Relaxed structures from a DFT study of the intrinsic stacking fault on (111) in a random zinc-blende CdTe0.833Se0.167 alloy

They can include metastable forms and reference structures, such as a clean host or a free molecule. Learned potentials proposed many of the starting structures, and made any amorphous part.

The alloy (Cd72Se12Te60), relaxed in r2SCAN:
144
Lattice="13.7571 -7.9426 0 0 15.8853 0 0 -2.6476 22.4791" pbc="T T T"
Cd 4.556 5.312 0.433
Cd 9.209 5.293 0.43
Cd 6.86 9.252 0.449
Cd 0.128 13.186 0.414
Cd 11.499 -6.598 0.495
Cd 9.183 -2.674 0.453
Cd 13.723 -2.516 0.462
Cd 11.584 1.248 0.453
Cd 6.88 1.301 0.465
Cd 2.278 1.353 0.515
Cd 2.182 9.327 0.528
Cd 4.478 13.156 0.537
Se 4.544 -2.702 3.232
Se 2.283 9.312 3.223
Te 11.496 -6.602 3.317
Te 9.16 -2.629 3.289
Te 13.744 -2.613 3.306
Te 2.292 1.294 3.341
Te 6.867 1.287 3.287
Te 11.534 1.289 3.295
Te 4.537 5.347 3.264
Te 9.189 5.301 3.261
Te 6.793 9.31 3.275
Te 0.089 13.187 3.252
Cd 6.731 -1.429 4.132
Cd 4.431 10.653 4.132
Cd 9.139 -5.302 4.192
Cd 2.416 -1.406 4.21
Cd 9.203 2.626 4.191
Cd 4.59 2.684 4.208
Cd 6.873 6.637 4.191
Cd 11.532 6.591 4.194
Cd 2.262 6.795 4.163
Cd 0.118 10.527 4.222
Cd 0.028 2.675 4.346
Cd 11.452 -1.329 4.372
Te 9.22 -5.256 7.014
Se 13.741 -5.259 7.029
Te 2.29 -1.331 7.048
Te 6.88 -1.338 6.971
Te 9.219 2.613 7.022
Te 4.561 2.655 7.034
Te 2.205 6.612 7.003
Te 6.875 6.627 7.018
Te 11.522 6.659 7.025
Te 4.502 10.616 6.981
Se 11.5 -1.363 7.052
Te 0.023 10.537 7.061
Cd 6.854 -4 7.917
Cd 11.568 -3.92 7.885
Cd 9.278 -0.104 7.866
Cd 0.036 0.158 7.942
Cd 2.189 3.92 7.911
Cd 4.535 7.939 7.921
Cd 9.189 7.963 7.944
Cd 13.639 -0.064 8.034
Cd 4.598 -0.001 7.991
Cd 6.9 3.954 7.953
Cd 11.504 3.997 7.976
Cd 2.25 11.928 8.138
Te 6.815 -3.989 10.747
Te 11.505 -3.944 10.723
Te 9.23 -0.019 10.705
Se 13.753 0.018 10.717
Te 4.51 7.982 10.749
Te 0.045 -0.01 10.795
Te 4.541 -0.021 10.818
Te 2.249 3.972 10.756
Te 6.9 3.978 10.776
Te 11.558 3.953 10.812
Te 9.189 7.959 10.772
Se 2.233 11.889 10.813
Cd 2.149 9.314 11.597
Cd 11.5 -6.602 11.741
Cd 4.445 -2.735 11.661
Cd 9.152 -2.675 11.663
Cd 11.578 1.247 11.67
Cd 6.906 1.289 11.669
Cd 4.563 5.308 11.676
Cd 9.226 5.295 11.717
Cd 0.003 5.453 11.656
Cd 6.856 9.242 11.724
Cd 0.112 13.216 11.81
Cd 2.278 1.356 11.873
Te 2.234 9.298 14.448
Te 9.168 -2.656 14.499
Te 4.494 -2.635 14.494
Te 6.846 1.321 14.502
Te 11.526 1.342 14.508
Te 0.021 5.296 14.487
Te 4.545 5.262 14.514
Te 9.231 5.322 14.547
Se 0.06 13.295 14.512
Te 11.526 -6.657 14.583
Se 2.249 1.289 14.56
Te 6.876 9.243 14.56
Cd 6.824 -3.946 15.434
Cd 9.186 0.023 15.428
Cd 4.474 0.051 15.399
Cd 2.262 3.833 15.425
Cd 6.9 3.988 15.438
Cd 11.629 4.051 15.371
Cd 11.486 -3.964 15.468
Cd 0.107 -0.07 15.481
Cd 0.028 7.914 15.548
Cd 4.514 7.946 15.453
Cd 2.175 11.94 15.451
Cd 9.189 7.959 15.588
Se 13.733 -7.965 18.186
Te 4.522 -0.009 18.243
Te 11.496 4.055 18.213
Te 6.898 -3.997 18.264
Te 11.506 -4.017 18.302
Te 9.184 0.023 18.258
Te 2.231 3.914 18.268
Te 6.887 4.021 18.27
Te 4.594 7.963 18.293
Se 9.214 7.96 18.272
Te 2.261 11.896 18.29
Te 0.044 7.927 18.379
Cd 11.494 -6.75 19.078
Cd 9.192 5.426 19.136
Cd 4.584 -2.672 19.214
Cd 9.197 -2.649 19.191
Cd 2.139 1.226 19.163
Cd 6.844 1.337 19.17
Cd 11.482 1.393 19.192
Cd 4.53 5.279 19.191
Cd 7.003 9.199 19.166
Cd 0.018 13.377 19.168
Cd 0.003 5.273 19.385
Cd 2.328 9.275 19.403
Te 11.497 -6.613 21.93
Te 9.218 -2.647 22.015
Te 2.226 1.344 21.993
Te 6.871 1.323 21.998
Te 11.532 1.29 22.017
Te 4.492 5.343 22.022
Te 9.191 5.323 21.977
Te 6.843 9.273 22.005
Te 0.021 13.225 21.992
Te 4.554 -2.701 22.051
Se 0.045 5.322 22.071
Se 2.308 9.216 22.087

The alloy (Cd72Se12Te60), relaxed in r2SCAN:
144
Lattice="13.7571 -7.9426 0 0 15.8853 0 2.2928 1.3238 22.4794" pbc="T T T"
Cd 4.559 5.305 0.421
Cd 9.21 5.297 0.442
Cd 0.134 13.184 0.421
Cd 9.18 -2.663 0.459
Cd 13.73 -2.513 0.456
Cd 11.58 1.246 0.465
Cd 6.878 1.304 0.464
Cd 2.275 1.356 0.498
Cd 2.184 9.333 0.526
Cd 6.868 9.252 0.451
Cd 11.503 9.284 0.499
Cd 4.471 13.147 0.531
Se 2.285 9.31 3.222
Se 4.54 13.178 3.227
Te 9.159 -2.628 3.294
Te 13.743 -2.615 3.302
Te 2.287 1.293 3.327
Te 6.861 1.286 3.286
Te 11.53 1.289 3.304
Te 13.846 5.238 3.258
Te 4.536 5.343 3.255
Te 9.189 5.298 3.271
Te 6.797 9.307 3.276
Te 11.496 9.28 3.319
Cd 6.726 -1.431 4.126
Cd 4.434 10.649 4.133
Cd 9.196 2.622 4.198
Cd 13.878 2.577 4.227
Cd 4.581 2.681 4.205
Cd 6.868 6.634 4.19
Cd 11.534 6.589 4.199
Cd 2.262 6.792 4.157
Cd 9.14 10.582 4.195
Cd 2.416 14.481 4.204
Cd 13.787 -5.269 4.346
Cd 11.454 -1.33 4.373
Se 13.743 -5.257 7.03
Te 6.88 -1.332 6.965
Te 9.213 2.611 7.028
Te 4.552 2.658 7.032
Te 2.203 6.616 6.998
Te 6.875 6.627 7.017
Te 11.526 6.664 7.029
Te 4.511 10.614 6.982
Te 9.225 10.632 7.017
Te 2.292 14.558 7.042
Se 11.503 -1.354 7.053
Te 13.784 2.586 7.066
Cd 11.572 -3.909 7.88
Cd 9.277 -0.107 7.873
Cd 2.185 3.928 7.916
Cd 4.533 7.936 7.921
Cd 9.188 7.963 7.945
Cd 13.8 8.102 7.949
Cd 6.86 11.894 7.914
Cd 4.599 0.001 7.989
Cd 6.891 3.954 7.952
Cd 11.506 3.996 7.958
Cd 13.644 -0.071 8.055
Cd 2.257 11.929 8.124
Te 11.508 -3.918 10.718
Te 9.225 -0.032 10.713
Se 13.755 -0.003 10.741
Te 4.501 7.968 10.749
Te 6.818 11.911 10.744
Te 4.543 -0.021 10.815
Te 11.561 3.948 10.791
Te 2.241 3.985 10.764
Te 6.886 3.972 10.776
Te 13.813 7.939 10.802
Te 9.181 7.957 10.771
Se 2.241 11.888 10.798
Cd 2.148 9.319 11.592
Cd 9.155 -2.683 11.7
Cd 13.758 -2.505 11.725
Cd 11.573 1.245 11.656
Cd 6.907 1.284 11.674
Cd 4.557 5.299 11.703
Cd 9.225 5.279 11.69
Cd 6.838 9.253 11.698
Cd 11.497 9.308 11.698
Cd 4.443 13.151 11.662
Cd 13.873 5.265 11.786
Cd 2.296 1.375 11.873
Te 2.238 9.322 14.441
Te 9.17 -2.675 14.54
Te 6.851 1.31 14.506
Te 11.511 1.345 14.491
Te 4.543 5.251 14.545
Te 9.227 5.299 14.518
Se 13.826 5.331 14.486
Te 6.843 9.269 14.53
Te 11.529 9.267 14.531
Te 4.491 13.256 14.497
Te 13.773 -2.677 14.566
Se 2.286 1.317 14.558
Cd 13.873 7.878 15.35
Cd 4.484 0.044 15.421
Cd 9.187 0.017 15.436
Cd 11.632 4.055 15.366
Cd 4.507 7.947 15.443
Cd 9.183 7.968 15.442
Cd 13.783 -0.006 15.504
Cd 2.279 3.829 15.528
Cd 6.908 3.972 15.453
Cd 6.804 11.946 15.475
Cd 2.184 11.954 15.488
Cd 11.464 -3.98 15.581
Se 2.241 3.936 18.22
Te 11.504 3.999 18.21
Te 13.778 7.994 18.195
Se 11.503 -3.966 18.266
Te 13.804 -0.053 18.327
Te 4.562 -0.006 18.271
Te 9.209 -0.03 18.266
Te 6.837 3.959 18.284
Te 4.513 7.913 18.283
Te 9.173 7.995 18.272
Te 2.314 11.907 18.334
Te 6.89 11.942 18.309
Cd 13.767 -2.786 19.105
Cd 4.426 5.206 19.132
Cd 11.488 9.385 19.13
Cd 9.305 -2.716 19.175
Cd 6.89 1.286 19.22
Cd 11.499 1.339 19.182
Cd 2.298 1.434 19.158
Cd 9.175 5.308 19.164
Cd 13.773 5.353 19.223
Cd 6.823 9.258 19.202
Cd 2.287 9.272 19.394
Cd 4.599 13.253 19.373
Te 13.785 -2.64 21.949
Te 9.139 -2.64 22.012
Te 2.311 1.303 21.986
Te 11.51 1.332 22.009
Te 4.52 5.319 21.972
Te 9.177 5.295 21.994
Te 13.825 5.261 22.037
Te 6.789 9.316 22.031
Te 11.49 9.293 21.973
Te 6.848 1.265 22.056
Se 2.336 9.303 22.078
Se 4.595 13.186 22.065

The alloy (Cd72Se12Te60), relaxed in r2SCAN:
144
Lattice="13.7571 -7.9426 0 0 15.8853 0 -2.2928 1.3238 22.4789" pbc="T T T"
Cd 4.559 5.312 0.441
Cd 9.215 5.287 0.417
Cd -0.029 5.433 0.448
Cd 0.123 13.189 0.416
Cd 11.512 -6.609 0.473
Cd 9.172 -2.668 0.463
Cd 11.575 1.245 0.455
Cd 6.883 1.306 0.464
Cd 2.27 1.353 0.514
Cd 2.177 9.329 0.532
Cd 6.864 9.266 0.467
Cd 4.477 13.148 0.547
Se 2.286 9.31 3.226
Se 4.544 13.178 3.239
Te 11.501 -6.606 3.299
Te 9.16 -2.631 3.297
Te 2.288 1.292 3.34
Te 6.865 1.286 3.285
Te 11.534 1.288 3.295
Te -0.011 5.33 3.296
Te 4.54 5.343 3.271
Te 9.191 5.294 3.252
Te 6.798 9.311 3.288
Te 0.087 13.184 3.253
Cd 6.731 -1.429 4.131
Cd 4.433 10.65 4.142
Cd 9.201 2.622 4.192
Cd 4.586 2.678 4.213
Cd 6.88 6.633 4.19
Cd 11.529 6.592 4.187
Cd 2.262 6.792 4.163
Cd 0.121 10.523 4.223
Cd 9.151 10.578 4.194
Cd 2.415 14.477 4.209
Cd 0.025 2.677 4.342
Cd 11.457 -1.329 4.369
Te 9.224 -5.26 7.017
Te 6.881 -1.332 6.969
Te 9.214 2.606 7.022
Se -0.023 2.689 7.026
Te 4.553 2.653 7.039
Te 2.203 6.617 7.002
Te 6.876 6.626 7.018
Te 11.514 6.666 7.017
Te 4.508 10.618 6.989
Te 2.289 14.555 7.046
Se 11.503 -1.355 7.05
Te 0.031 10.535 7.063
Cd 11.563 -3.908 7.885
Cd 9.279 -0.11 7.877
Cd 0.033 0.159 7.931
Cd 2.182 3.926 7.91
Cd 6.896 3.952 7.949
Cd 11.504 3.998 7.944
Cd 4.535 7.938 7.922
Cd 6.862 11.894 7.914
Cd 4.598 -0.006 7.996
Cd -0.116 7.878 8.049
Cd 9.184 7.962 7.96
Cd 2.257 11.931 8.142
Te 11.492 -3.922 10.723
Te 9.229 -0.041 10.718
Se -0.005 7.95 10.734
Te 4.507 7.983 10.749
Te 6.825 11.915 10.746
Te 0.047 -0.012 10.781
Te 4.555 -0.034 10.822
Te 11.56 3.948 10.777
Te 2.239 3.986 10.755
Te 6.904 3.972 10.772
Te 9.184 7.957 10.787
Se 2.248 11.89 10.816
Cd 2.145 9.317 11.604
Cd 11.506 -6.581 11.708
Cd 9.147 -2.683 11.735
Cd 6.916 1.286 11.674
Cd 11.57 1.252 11.651
Cd 4.569 5.305 11.664
Cd 9.239 5.278 11.708
Cd -0.011 5.443 11.695
Cd 6.846 9.266 11.711
Cd 4.458 13.141 11.695
Cd 2.291 1.36 11.833
Cd 0.108 13.205 11.778
Te 11.55 -6.625 14.543
Se 2.271 1.286 14.516
Te 6.866 1.317 14.506
Te 11.497 1.364 14.488
Te 0 5.274 14.53
Te 4.556 5.258 14.501
Te 9.261 5.292 14.537
Te 2.221 9.311 14.453
Te 6.857 9.288 14.545
Te 4.515 13.239 14.533
Se 0.042 13.274 14.478
Te 9.155 -2.665 14.581
Cd 4.483 0.06 15.385
Cd 2.278 3.816 15.408
Cd 6.914 3.988 15.429
Cd 11.649 4.041 15.448
Cd 4.515 7.946 15.413
Cd 9.195 7.965 15.438
Cd 0.122 15.799 15.39
Cd 9.199 0.033 15.473
Cd -0.012 7.93 15.499
Cd 2.158 11.967 15.454
Cd 11.467 -3.982 15.571
Cd 6.82 11.936 15.58
Te 4.598 -0.022 18.226
Te 2.236 3.921 18.248
Te 0.008 15.847 18.245
Se 6.901 -3.952 18.266
Se 11.414 -3.979 18.254
Te 9.22 -0.036 18.306
Te 6.889 3.994 18.259
Te 11.537 3.977 18.307
Te -0.054 7.903 18.322
Te 4.57 7.986 18.25
Te 9.17 8.022 18.265
Te 2.29 11.935 18.289
Cd 11.503 -6.507 19.119
Cd 9.165 -2.764 19.105
Cd 6.859 9.404 19.146
Cd 4.696 -2.702 19.153
Cd 2.301 1.271 19.249
Cd 6.895 1.317 19.176
Cd -0.138 5.194 19.156
Cd 4.544 5.303 19.163
Cd 9.206 5.34 19.177
Cd 2.25 9.264 19.221
Cd 11.464 1.343 19.376
Cd 0.034 13.249 19.414
Te 9.194 -2.636 21.948
Te 6.919 1.323 22.004
Te -0.059 5.316 21.991
Te 4.577 5.298 21.992
Te 9.246 5.252 22.005
Te 11.497 9.244 21.959
Te 2.205 9.322 22.046
Te 6.889 9.297 21.984
Te 4.546 13.249 21.996
Te 2.261 1.265 22.074
Se 11.505 1.363 22.065
Se 0.012 13.188 22.092

The alloy (Cd72Se12Te60), relaxed in r2SCAN:
144
Lattice="13.7571 -7.9426 0 0 15.8853 0 2.2928 1.3238 22.4798" pbc="T T T"
Cd 6.879 1.299 0.448
Cd 4.605 5.339 0.443
Cd 9.227 5.305 0.432
Cd 0.118 13.182 0.431
Cd 9.159 -2.679 0.463
Cd 13.742 -2.509 0.46
Cd 11.579 1.225 0.462
Cd 2.261 1.363 0.484
Cd 2.198 9.33 0.495
Cd 6.889 9.255 0.471
Cd 11.489 9.282 0.505
Cd 4.445 13.154 0.534
Se 2.293 9.308 3.197
Se 4.534 13.184 3.228
Te 9.152 -2.63 3.299
Te 13.751 -2.609 3.308
Te 2.283 1.296 3.317
Te 6.862 1.284 3.271
Te 11.532 1.281 3.299
Te 13.844 5.239 3.264
Te 9.196 5.301 3.263
Te 4.554 5.358 3.272
Te 6.806 9.308 3.29
Te 11.493 9.28 3.325
Cd 6.721 -1.428 4.13
Cd 4.433 10.651 4.121
Cd 9.197 2.621 4.182
Cd 13.886 2.57 4.209
Cd 4.582 2.682 4.187
Cd 6.888 6.637 4.211
Cd 11.533 6.59 4.207
Cd 2.27 6.799 4.161
Cd 9.145 10.586 4.212
Cd 2.412 14.488 4.207
Cd 13.786 -5.266 4.343
Cd 11.453 -1.335 4.375
Se 13.739 -5.255 7.028
Te 6.873 -1.332 6.969
Te 9.212 2.604 7.014
Te 13.784 2.584 7.049
Te 4.553 2.653 7.016
Te 2.209 6.619 7.002
Te 6.883 6.625 7.035
Te 11.517 6.664 7.036
Te 4.505 10.615 6.971
Te 9.224 10.628 7.032
Te 2.284 14.562 7.043
Se 11.501 -1.359 7.055
Cd 11.571 -3.911 7.891
Cd 9.274 -0.11 7.872
Cd 2.189 3.925 7.902
Cd 6.892 3.944 7.946
Cd 11.504 3.989 7.944
Cd 4.541 7.942 7.922
Cd 13.791 8.106 7.949
Cd 6.853 11.891 7.91
Cd 13.643 -0.067 8.048
Cd 4.591 0.004 7.993
Cd 9.189 7.966 7.976
Cd 2.251 11.93 8.116
Te 11.51 -3.921 10.729
Te 9.225 -0.036 10.714
Se 13.76 0.014 10.734
Te 2.255 3.98 10.748
Te 6.814 11.906 10.741
Te 4.526 -0.017 10.819
Te 11.561 3.942 10.778
Te 6.891 3.957 10.768
Te 13.799 7.94 10.801
Te 4.526 7.989 10.75
Te 9.19 7.957 10.804
Se 2.235 11.895 10.79
Cd 2.164 9.326 11.578
Cd 4.442 13.152 11.648
Cd 9.146 -2.689 11.693
Cd 13.776 -2.496 11.681
Cd 11.569 1.247 11.654
Cd 6.9 1.269 11.669
Cd 4.57 5.314 11.666
Cd 9.227 5.263 11.684
Cd 6.859 9.265 11.737
Cd 11.504 9.312 11.732
Cd 13.861 5.266 11.777
Cd 2.27 1.374 11.876
Te 2.253 9.326 14.425
Te 9.16 -2.682 14.529
Te 13.788 -2.663 14.511
Te 6.828 1.298 14.498
Te 11.512 1.344 14.487
Te 4.559 5.27 14.498
Te 9.225 5.28 14.505
Se 13.81 5.323 14.473
Te 4.484 13.249 14.478
Se 2.248 1.304 14.559
Te 6.879 9.288 14.571
Te 11.524 9.269 14.568
Cd 6.821 -1.366 15.441
Cd 11.475 -1.323 15.441
Cd 4.457 2.575 15.402
Cd 9.154 2.607 15.424
Cd 13.777 2.804 15.423
Cd 11.606 6.549 15.367
Cd 6.889 6.59 15.431
Cd 2.294 6.692 15.448
Cd 2.186 14.625 15.4
Cd 13.867 -5.325 15.517
Cd 4.538 10.61 15.49
Cd 9.205 10.568 15.594
Se 13.74 -5.291 18.213
Te 4.527 2.643 18.239
Te 11.5 6.673 18.208
Te 2.281 14.597 18.247
Te 6.847 -1.389 18.282
Te 11.453 -1.412 18.264
Te 9.155 2.612 18.259
Te 13.788 2.644 18.263
Te 2.279 6.645 18.284
Te 6.913 6.659 18.259
Te 4.594 10.605 18.333
Se 9.222 10.583 18.277
Cd 13.776 -2.777 19.136
Cd 11.495 9.384 19.081
Cd 9.145 -2.777 19.18
Cd 6.83 1.287 19.212
Cd 11.478 1.274 19.174
Cd 2.149 1.393 19.16
Cd 4.603 5.311 19.184
Cd 9.216 5.295 19.162
Cd 13.753 5.304 19.217
Cd 7.007 9.347 19.164
Cd 2.31 9.272 19.374
Cd 4.541 13.253 19.362
Te 11.489 9.296 21.939
Te 9.105 -2.644 22.021
Te 13.786 -2.634 21.98
Te 2.291 1.298 21.99
Te 11.508 1.31 22.005
Te 13.828 5.239 22.036
Te 4.564 5.347 22.019
Te 9.193 5.297 21.996
Te 6.826 9.335 22.002
Te 6.834 1.27 22.05
Se 2.342 9.3 22.063
Se 4.575 13.191 22.058

The alloy (Cd72Se12Te60), relaxed in r2SCAN:
144
Lattice="13.7571 -7.9426 0 0 15.8853 0 -2.2928 1.3238 22.4785" pbc="T T T"
Cd 11.579 1.227 0.441
Cd 6.861 1.301 0.445
Cd 9.238 5.283 0.433
Cd -0.008 5.421 0.444
Cd 6.877 9.264 0.441
Cd 0.119 13.203 0.407
Cd 11.527 -6.604 0.493
Cd 9.15 -2.661 0.479
Cd 2.253 1.362 0.518
Cd 4.585 5.314 0.451
Cd 2.184 9.324 0.523
Cd 4.441 13.178 0.558
Se 2.287 9.31 3.218
Te 0.083 13.189 3.245
Se 4.53 13.191 3.246
Te 11.504 -6.605 3.316
Te 9.152 -2.628 3.311
Te 2.28 1.295 3.339
Te 6.856 1.282 3.269
Te 11.531 1.28 3.282
Te -0.003 5.331 3.296
Te 9.195 5.293 3.264
Te 4.547 5.351 3.277
Te 6.803 9.311 3.27
Cd 6.721 -1.425 4.141
Cd 4.437 10.651 4.125
Cd 9.196 2.612 4.178
Cd 4.584 2.68 4.201
Cd 6.886 6.641 4.196
Cd 11.531 6.591 4.2
Cd 2.266 6.797 4.166
Cd 0.117 10.523 4.204
Cd 9.147 10.578 4.197
Cd 2.402 14.484 4.219
Cd 11.46 -1.333 4.369
Cd 0.026 2.683 4.353
Te 9.225 -5.261 7.021
Te 6.876 -1.331 6.978
Te 9.216 2.601 7.009
Se -0.016 2.688 7.034
Te 4.558 2.655 7.027
Te 2.211 6.617 7.006
Te 6.884 6.629 7.024
Te 11.522 6.663 7.029
Te 0.027 10.529 7.045
Te 4.511 10.615 6.975
Se 11.506 -1.36 7.051
Te 2.286 14.56 7.053
Cd 11.568 -3.913 7.887
Cd 9.28 -0.111 7.873
Cd 2.191 3.925 7.909
Cd 6.901 3.95 7.941
Cd 11.504 3.989 7.94
Cd 4.542 7.942 7.926
Cd 6.86 11.89 7.914
Cd 4.594 0.004 8
Cd 0.034 0.162 7.951
Cd -0.112 7.877 8.045
Cd 9.194 7.962 7.969
Cd 2.253 11.925 8.118
Te 11.505 -3.933 10.725
Te 9.222 -0.037 10.714
Se 0 7.954 10.732
Te 6.814 11.911 10.746
Te 0.042 -0.005 10.802
Te 4.53 -0.011 10.825
Te 11.556 3.94 10.773
Te 2.25 3.983 10.754
Te 6.899 3.965 10.764
Te 9.196 7.949 10.797
Te 4.516 7.992 10.754
Se 2.234 11.892 10.792
Cd 11.568 1.245 11.648
Cd 2.152 9.327 11.595
Cd 11.504 -6.582 11.743
Cd 9.152 -2.689 11.694
Cd 6.904 1.281 11.672
Cd 4.573 5.313 11.657
Cd 9.232 5.263 11.701
Cd 0.005 5.444 11.68
Cd 6.864 9.26 11.715
Cd 4.437 13.156 11.651
Cd 0.099 13.204 11.769
Cd 2.27 1.375 11.874
Te 2.227 9.333 14.442
Te 9.184 -2.677 14.529
Te 6.84 1.316 14.501
Te 11.519 1.345 14.481
Te 0.013 5.275 14.51
Te 4.569 5.261 14.488
Te 9.24 5.274 14.525
Te 6.896 9.276 14.546
Se 0.041 13.26 14.465
Te 4.474 13.263 14.48
Te 11.531 -6.632 14.58
Se 2.245 1.304 14.558
Cd 6.835 -1.361 15.402
Cd 4.454 2.568 15.405
Cd 9.177 2.601 15.45
Cd 11.617 6.539 15.413
Cd 6.895 6.583 15.426
Cd 2.293 6.677 15.41
Cd 4.554 10.602 15.434
Cd 2.155 14.627 15.395
Cd 11.484 -1.3 15.478
Cd 0.111 2.618 15.525
Cd -0.008 10.764 15.46
Cd 9.21 -5.318 15.577
Te 6.871 -1.382 18.236
Te 4.51 2.625 18.244
Se -0.015 2.655 18.22
Te 2.281 6.612 18.242
Te 2.204 14.598 18.244
Se 9.233 -5.299 18.259
Te 11.467 -1.356 18.307
Te 9.197 2.598 18.288
Te 6.926 6.648 18.255
Te 11.53 6.654 18.259
Te -0.03 10.635 18.308
Te 4.619 10.591 18.267
Cd 11.495 -6.505 19.073
Cd 0.014 5.166 19.143
Cd 7.023 9.343 19.148
Cd 9.163 -2.775 19.15
Cd 6.842 1.292 19.168
Cd 2.136 1.382 19.2
Cd 4.61 5.306 19.166
Cd 9.222 5.286 19.172
Cd 2.288 9.274 19.205
Cd 4.517 13.271 19.193
Cd 11.485 1.289 19.366
Cd -0.003 13.249 19.413
Te 11.492 -6.632 21.927
Te 9.184 -2.626 21.99
Te 2.228 1.284 22.036
Te 6.907 1.32 22
Te 9.256 5.238 22.005
Te -0.025 5.319 21.985
Te 4.601 5.3 21.999
Te 2.215 9.318 22.034
Te 6.921 9.289 21.989
Te 4.505 13.269 22.033
Se -2.241 9.291 22.057
Se 0.001 13.187 22.092

The alloy (Cd72Se12Te60), relaxed in r2SCAN:
144
Lattice="13.7571 -7.9426 0 0 15.8853 0 0 -2.6476 22.4796" pbc="T T T"
Cd 11.581 1.207 0.417
Cd 6.871 1.293 0.439
Cd 9.228 5.263 0.445
Cd 6.878 9.274 0.442
Cd 0.123 13.158 0.439
Cd 11.505 -6.564 0.463
Cd 9.172 -2.656 0.506
Cd 13.726 -2.501 0.494
Cd 2.268 1.381 0.501
Cd 4.578 5.323 0.453
Cd 2.18 9.312 0.497
Cd 4.459 13.166 0.533
Se 4.534 -2.7 3.227
Se 2.284 9.305 3.199
Te 11.498 -6.591 3.295
Te 9.156 -2.628 3.329
Te 13.748 -2.609 3.329
Te 2.288 1.301 3.33
Te 6.865 1.279 3.264
Te 11.532 1.273 3.265
Te 9.195 5.287 3.273
Te 4.548 5.35 3.279
Te 6.8 9.315 3.271
Te 0.084 13.176 3.27
Cd 6.716 -1.426 4.138
Cd 4.428 10.65 4.117
Cd 9.145 -5.311 4.205
Cd 2.41 -1.399 4.204
Cd 9.204 2.605 4.182
Cd 4.593 2.677 4.199
Cd 6.887 6.644 4.193
Cd 11.531 6.605 4.186
Cd 2.271 6.801 4.169
Cd 0.115 10.505 4.208
Cd 11.455 -1.323 4.388
Cd 0.026 2.672 4.351
Te 9.225 -5.257 7.027
Se 13.741 -5.255 7.033
Te 2.286 -1.324 7.042
Te 6.872 -1.328 6.976
Te 9.214 2.603 7.013
Te 4.559 2.654 7.025
Te 2.211 6.623 7.009
Te 6.887 6.633 7.022
Te 11.52 6.669 7.02
Te 0.025 10.527 7.048
Te 4.507 10.617 6.968
Se 11.502 -1.354 7.066
Cd 6.856 -3.993 7.909
Cd 11.57 -3.911 7.888
Cd 9.273 -0.107 7.882
Cd 0.034 0.161 7.949
Cd 2.193 3.927 7.901
Cd 6.897 3.954 7.941
Cd 11.504 3.995 7.937
Cd 4.546 7.945 7.921
Cd 4.589 0.004 8.002
Cd 9.195 7.966 7.972
Cd 13.644 -0.064 8.054
Cd 2.252 11.928 8.114
Te 6.818 -3.978 10.741
Te 11.511 -3.925 10.726
Te 9.222 -0.036 10.721
Te 2.257 3.983 10.747
Se 0 7.955 10.738
Te 4.528 7.989 10.748
Te 0.043 -0.009 10.8
Te 4.521 -0.019 10.827
Te 11.555 3.936 10.772
Te 6.887 3.964 10.765
Te 9.201 7.956 10.799
Se 2.234 11.888 10.789
Cd 4.441 -2.739 11.65
Cd 2.163 9.319 11.581
Cd 11.512 -6.574 11.739
Cd 9.152 -2.69 11.696
Cd 11.567 1.244 11.663
Cd 6.895 1.276 11.664
Cd 4.569 5.318 11.676
Cd 9.226 5.263 11.681
Cd 0.018 5.444 11.679
Cd 6.867 9.261 11.724
Cd 0.1 13.199 11.768
Cd 2.264 1.381 11.875
Te 2.244 9.31 14.428
Te 9.181 -2.681 14.531
Te 4.482 -2.64 14.478
Te 6.829 1.31 14.492
Te 11.52 1.335 14.497
Te 0.035 5.274 14.509
Te 4.553 5.279 14.51
Te 9.225 5.283 14.502
Se 0.045 13.259 14.463
Te 11.539 -6.61 14.577
Se 2.238 1.324 14.558
Te 6.887 9.279 14.557
Cd 6.834 -1.362 15.405
Cd 2.171 -1.246 15.36
Cd 4.456 2.58 15.402
Cd 9.164 2.61 15.416
Cd 6.89 6.588 15.44
Cd 11.606 6.552 15.362
Cd 0.024 10.746 15.434
Cd 11.499 -1.33 15.47
Cd 2.279 6.683 15.48
Cd 4.539 10.591 15.462
Cd 9.204 -5.324 15.583
Cd 0.111 2.633 15.563
Te 6.869 -1.384 18.242
Te 2.245 -1.259 18.201
Te 4.521 2.645 18.239
Te 11.491 6.679 18.204
Se 9.214 -5.316 18.264
Se 13.735 -5.251 18.264
Te 11.492 -1.425 18.298
Te 9.178 2.62 18.251
Te 2.252 6.624 18.322
Te 6.909 6.653 18.27
Te 0.039 10.592 18.275
Te 4.588 10.568 18.3
Cd 11.492 -6.499 19.083
Cd 9.158 -2.789 19.143
Cd 4.518 -2.633 19.198
Cd 6.844 1.295 19.164
Cd 11.486 1.269 19.182
Cd 2.143 1.401 19.174
Cd 4.597 5.313 19.193
Cd 9.217 5.298 19.177
Cd 13.746 5.316 19.212
Cd 7.004 9.346 19.176
Cd 0.025 5.172 19.319
Cd 2.309 9.256 19.387
Te 11.487 -6.554 21.941
Te 4.529 -2.691 22.039
Te 9.2 -2.669 21.978
Te 6.879 1.324 21.998
Te 11.543 1.256 22.013
Te 2.235 1.386 22.008
Se 0.052 5.303 22.021
Te 4.518 5.35 22.026
Te 9.202 5.3 22.012
Te 6.841 9.305 22.019
Te 0.021 13.2 22.031
Se 2.3 9.208 22.077
